Relaxed surfaces of K2Sn2S3 (I213)

Miller indices refer to the conventional cell with roughly a = 9.6 Å. A slab's termination, or an adsorbate's site, needn't be the most stable one. Unless it was free, the lattice is the bulk crystal's, which may come from another functional.

A (100) slab (12 K, 18 S and 12 Sn atoms), relaxed in r2SCAN+rVV10 with the first 14 atoms held:
42
Lattice="9.565 0 0 0 9.565 0 0 0 28.4801" pbc="T T F"
K 6.824 6.824 12.563
K 2.741 7.523 12.563
S 5.397 0 12.912
S 4.168 4.783 12.912
K 2.741 2.042 13.262
K 6.824 2.741 13.262
S 0 2.391 14.689
Sn 0.122 4.905 15.181
Sn 9.443 9.443 15.181
S 7.174 5.397 15.303
S 2.391 8.951 15.303
Sn 4.66 4.905 15.426
Sn 4.905 9.443 15.426
S 4.783 2.391 15.918
S 9.278 0.028 8.046
S 0.287 4.754 8.046
K 2.005 2.266 8.06
K 7.56 2.517 8.06
K 7.641 6.934 8.525
K 1.924 7.414 8.525
S 4.783 7.174 9.815
Sn 4.924 0.108 10.416
Sn 4.641 4.675 10.416
Sn 9.43 0.124 10.52
S 2.462 0.584 10.53
S 7.103 4.198 10.53
Sn 0.135 4.659 10.52
S 0 7.174 11.111
K 2.053 1.988 17.4
K 7.512 2.795 17.4
S 8.957 0.018 17.688
S 0.608 4.764 17.688
K 7.33 6.957 18.005
K 2.235 7.391 18.005
S 2.374 0.292 20.031
S 7.191 4.49 20.031
Sn 9.417 0.143 20.22
Sn 0.148 4.64 20.22
S 4.783 7.174 20.17
S 0 7.174 20.837
Sn 6.643 6.275 21.656
Sn 2.922 8.073 21.656

A (100) slab (12 K, 18 S and 12 Sn atoms), relaxed in r2SCAN+rVV10:
42
Lattice="9.565 0 0 0 9.565 0 0 0 29.9076" pbc="T T F"
S 0.233 5.072 7.75
K 7.05 6.443 8.043
K 1.677 7.732 8.201
S 4.365 7.059 9.623
Sn 9.529 4.761 10.077
Sn 4.635 9.558 10.119
S 6.945 4.169 10.168
Sn 4.457 4.515 10.226
S 2.125 0.633 10.338
S 9.017 7.565 10.469
Sn 9.291 0.361 10.964
K 6.613 6.751 12.224
K 2.272 7.31 12.184
S 5.351 0.021 12.565
S 4.049 4.851 12.784
K 6.771 2.782 12.923
K 2.786 2.049 13.006
S 9.534 2.297 14.279
Sn 0.111 4.857 14.671
Sn 9.462 9.371 14.845
S 7.174 5.353 14.954
S 2.391 8.835 14.954
Sn 4.885 9.371 15.063
Sn 4.672 4.857 15.237
S 4.813 2.297 15.628
K 1.996 2.049 16.902
K 7.577 2.782 16.985
S 0.734 4.851 17.124
S 8.997 0.021 17.342
K 7.734 6.751 17.684
K 2.511 7.31 17.723
Sn 5.057 0.361 18.944
S 5.33 7.565 19.439
S 2.657 0.633 19.569
S 7.402 4.169 19.739
Sn 0.325 4.515 19.682
Sn 4.818 4.761 19.83
Sn 0.147 9.558 19.788
S 0.418 7.059 20.285
K 3.105 7.732 21.707
K 7.297 6.443 21.865
S 4.549 5.072 22.157

A (301) slab (32 K, 48 S and 32 Sn atoms), relaxed in r2SCAN+rVV10 with the first 34 atoms held:
112
Lattice="15.8618 0 0 -5.7679 18.2398 0 0 0 27.6589" pbc="T T F"
S 3.79 6.214 11.734
S 0.906 15.334 11.734
S 12.442 3.29 12.317
S 9.558 12.41 12.317
S 4.862 1.537 12.9
S 1.978 10.657 12.9
Sn 5.952 6.77 12.996
Sn 3.068 15.89 12.996
Sn 7.247 2.42 13.228
Sn 4.363 11.54 13.228
S 8.486 0.176 13.267
K 13.383 6.373 13.294
S 5.602 9.296 13.267
K 10.499 15.493 13.294
K -0.616 2.68 13.516
K -3.5 11.8 13.516
S 0.536 5.83 13.829
S -2.348 14.949 13.829
K 3.289 3.915 14.143
K 0.405 13.035 14.143
S 10.259 5.752 14.391
K 2.69 8.008 14.365
Sn 9.983 8.301 14.431
S 7.375 14.872 14.391
K -0.194 17.128 14.365
Sn 7.099 17.421 14.431
Sn 11.425 3.485 14.663
Sn 8.541 12.605 14.663
S 12.442 8.95 14.759
S 9.558 18.07 14.759
S 5.232 6.026 15.342
S 2.348 15.146 15.342
S 13.514 4.273 15.924
S 10.63 13.393 15.924
Sn 11.442 0.477 7.621
Sn 8.594 8.492 8.121
Sn 8.468 15.915 8.209
S 6.343 9.74 8.337
Sn 5.725 12.142 8.325
Sn 8.639 2.67 8.413
S 9.087 0.197 8.491
K -3.303 16.223 8.6
S 11.245 2.897 8.795
K -0.563 6.929 8.796
S 8.014 13.388 8.807
K -2.434 10.669 8.902
S 10.355 10.174 9.036
S 3.769 0.554 9.343
S 0.634 9.661 9.339
S 6.766 17.334 9.498
Sn 13.145 4.173 9.992
Sn 10.304 13.172 10.006
S 12.467 6.579 10.08
K 4.585 3.505 10.158
K 1.727 12.596 10.229
S 9.976 15.876 10.247
K 3.757 9.127 10.339
S 8.511 7.584 10.529
K 0.847 18.19 10.45
K 15.058 0.703 10.624
S 7.644 3 10.771
S 4.797 12.28 10.76
Sn 10.765 8.572 10.985
K 7.511 10.483 11.136
K 10.643 0.915 11.256
S 1.546 2.942 11.316
K 9.86 5.006 11.346
S -1.292 12.132 11.341
Sn 1.359 5.449 11.443
Sn -1.543 14.625 11.447
K 6.735 14.7 11.383
Sn 2.837 0.602 11.573
Sn -0.093 9.744 11.689
Sn -1.177 9.448 15.937
Sn 1.615 0.167 16.136
Sn 0.103 5.019 16.213
Sn -2.844 14.244 16.222
K 9.074 0.444 16.277
S 1.366 2.853 16.33
K 6.411 8.909 16.305
S -1.593 12.065 16.337
K 8.088 5.174 16.428
K 5.118 14.719 16.518
Sn 3.575 11.286 16.661
S 6.266 17.786 16.818
K 4.577 2.414 16.989
S 9.371 8.515 16.959
S 5.986 11.79 17.145
K 12.035 6.719 17.256
K 8.856 15.684 17.305
K 11.551 10.696 17.436
S 0.001 17.748 17.423
K 14.377 1.576 17.487
S 3.349 8.702 17.565
Sn 4.182 6.332 17.667
Sn 1.306 15.369 17.667
S 7.55 2.564 18.148
S -1.676 8.928 18.291
S -4.964 17.83 18.339
S 2.973 12.862 18.602
K 0.188 11.508 18.773
S 6.455 6.406 18.896
K 0.855 7.354 18.858
S 3.048 16.872 18.851
K -2.356 16.577 19.053
S 9.791 5.414 19.173
Sn 8.736 7.702 19.295
S 6.462 14.822 19.344
Sn 5.634 17.146 19.302
Sn 6.982 0.441 19.45
Sn 5.358 12.485 19.539
Sn 7.692 4.313 20.043

A (110) slab (16 K, 24 S and 16 Sn atoms), relaxed in r2SCAN+rVV10 with the first 22 atoms held:
56
Lattice="8.2836 0 0 -2.7612 15.6196 0 0 0 29.087" pbc="T T F"
K 4.344 5.572 12.358
K -1.179 13.382 12.358
Sn 2.55 1.952 12.853
K 6.297 1.952 12.853
K 0.775 9.762 12.853
Sn 5.311 9.762 12.853
Sn 0.071 5.758 13.025
Sn 2.832 13.567 13.025
S 6.548 7.559 13.287
S 1.026 15.369 13.287
S 3.787 3.43 14.544
S -1.735 11.24 14.544
S 7.258 2.203 15.8
S 1.735 10.013 15.8
Sn 2.832 7.71 16.062
Sn -2.691 15.52 16.062
K 4.344 0.571 16.234
Sn 5.593 4.104 16.234
K -1.179 8.381 16.234
Sn 0.071 11.914 16.234
K 1.582 3.619 16.729
K 4.344 11.429 16.729
S 6.999 1.284 8.634
S -1.159 14.11 8.993
Sn 5.854 3.494 9.234
S 4.389 6.755 9.187
Sn -0.039 11.86 9.271
K 1.931 4.674 9.383
K 4.413 12.568 9.419
K -1.086 7.563 9.986
K 1.668 15.432 9.97
Sn 3.247 8.575 10.144
Sn 0.541 0.588 10.18
S -1.797 10.555 10.706
S 3.882 2.773 10.79
S 7.493 4.38 11.051
S 1.73 12.29 11.056
S 1.664 7.095 11.532
S 4.529 14.832 11.727
S 3.844 14.339 17.385
S 1.043 6.695 17.588
S 1.71 0.35 18.014
S 4.359 8.235 18.041
S 4.46 3.18 18.338
S -1.134 10.986 18.347
Sn -0.882 5.6 18.92
Sn 2.038 13.338 18.907
K 6.983 1.463 19.146
K 1.526 9.547 19.068
K 3.191 5.643 19.677
K -2.184 13.615 19.714
S 0.465 3.91 19.845
Sn 5.388 9.794 19.8
Sn 3.043 1.541 19.86
S 3.666 11.631 20.107
S 1.909 15.257 20.475

A (211) slab (12 K, 18 S and 12 Sn atoms), relaxed in r2SCAN+rVV10 with the first 14 atoms held:
42
Lattice="8.2836 0 0 0 13.527 0 0 0 26.1787" pbc="T T F"
K 1.582 6.764 11.685
S 7.258 8.454 11.781
Sn 5.593 0 12.056
Sn 5.593 6.591 12.356
K 1.582 0.494 12.541
S 1.026 3.816 12.507
S 3.787 11.836 12.731
S 4.496 2.125 12.981
S 3.787 8.02 13.483
S 7.258 13.093 13.958
Sn 2.55 10.145 14.208
K 6.297 10.145 14.208
Sn 2.832 3.554 14.308
K 7.105 2.887 14.494
K 5.941 13.165 7.985
Sn 2.732 6.638 8.208
S 6.473 10.228 8.398
K 7.089 7.201 8.53
S 0.971 4.804 8.734
Sn 1.347 13.023 8.806
S 1.683 8.729 9.074
S 3.455 0.163 9.69
S 7.998 1.16 9.889
S 4.467 6.199 10.104
Sn 8.185 10.302 10.065
K 3.36 3.235 10.195
Sn 7.781 3.636 10.411
K 4.286 9.68 10.474
K 4.206 0.01 15.432
S 1.624 1.72 15.811
Sn 0.219 6.826 15.822
Sn 8.117 13.457 16.278
K 4.505 7.365 16.398
S 3.914 10.641 16.562
S 6.588 5.123 16.691
S 7.264 8.974 17.011
S 6.26 1.443 17.34
Sn 4.853 3.51 17.286
S 1.792 6.455 17.61
Sn 6.018 10.883 17.854
K 0.623 3.599 18.081
K 1.642 9.466 18.343
